Relaxed surfaces of Pr2O2Te (I4/mmm)

Miller indices refer to the conventional cell with roughly a = 4.1 Å, c = 12.9 Å. A slab's termination, or an adsorbate's site, needn't be the most stable one. Unless it was free, the lattice is the bulk crystal's, which may come from another functional.

A (100) slab (12 O, 12 Pr and 6 Te atoms), relaxed in r2SCAN:
30
Lattice="4.0973 0 0 0 13.0631 0 0 0 25.8033" pbc="T T F"
O 2.049 3.271 7.771
O 2.049 9.792 7.771
Pr 0 4.219 7.879
Pr 0 8.844 7.879
Te 0 0 8.136
Te 2.049 6.532 9.234
Pr 2.049 1.976 9.76
Pr 2.049 11.087 9.76
O 0 3.249 9.851
O 0 9.814 9.851
O 2.049 3.245 11.865
Pr 0 4.409 11.9
Pr 0 8.654 11.9
O 2.049 9.818 11.865
Te 0 0 12.205
Te 2.049 6.532 13.599
Pr 2.049 2.123 13.903
O 0 3.286 13.938
O 0 9.777 13.938
Pr 2.049 10.94 13.903
O 2.049 3.282 15.952
Pr 0 4.555 16.043
Pr 0 8.508 16.043
O 2.049 9.781 15.952
Te 0 0 16.57
Te 2.049 6.532 17.668
Pr 2.049 2.312 17.924
Pr 2.049 10.751 17.924
O 0 3.261 18.032
O 0 9.803 18.032

A (100) slab (18 O, 18 Pr and 9 Te atoms), relaxed in r2SCAN with the first 15 atoms held:
45
Lattice="4.0973 0 0 0 13.0631 0 0 0 31.9493" pbc="T T F"
Pr 2.049 2.083 13.926
O 0 3.266 13.926
Te 2.049 6.532 13.926
O 0 9.797 13.926
Pr 2.049 10.981 13.926
Te 0 0 15.975
O 2.049 3.266 15.975
Pr 0 4.449 15.975
Pr 0 8.614 15.975
O 2.049 9.797 15.975
Pr 2.049 2.083 18.023
O 0 3.266 18.023
Te 2.049 6.532 18.023
O 0 9.797 18.023
Pr 2.049 10.981 18.023
O 2.049 3.298 7.778
O 2.049 9.766 7.778
Pr 0 4.223 7.914
Pr 0 8.84 7.914
Te 0 0 8.027
Te 2.049 6.532 9.413
Pr 2.049 1.937 9.757
Pr 2.049 11.126 9.757
O 0 3.233 9.864
O 0 9.83 9.864
O 2.049 3.265 11.874
Pr 0 4.389 11.895
Pr 0 8.674 11.895
O 2.049 9.798 11.874
Te 0 0 11.988
Te 0 0 19.961
O 2.049 3.265 20.076
Pr 0 4.389 20.054
Pr 0 8.674 20.054
O 2.049 9.798 20.076
O 0 3.233 22.085
O 0 9.83 22.085
Pr 2.049 1.937 22.192
Pr 2.049 11.126 22.192
Te 2.049 6.532 22.537
Te 0 0 23.923
Pr 0 4.223 24.035
Pr 0 8.84 24.035
O 2.049 3.298 24.171
O 2.049 9.766 24.171
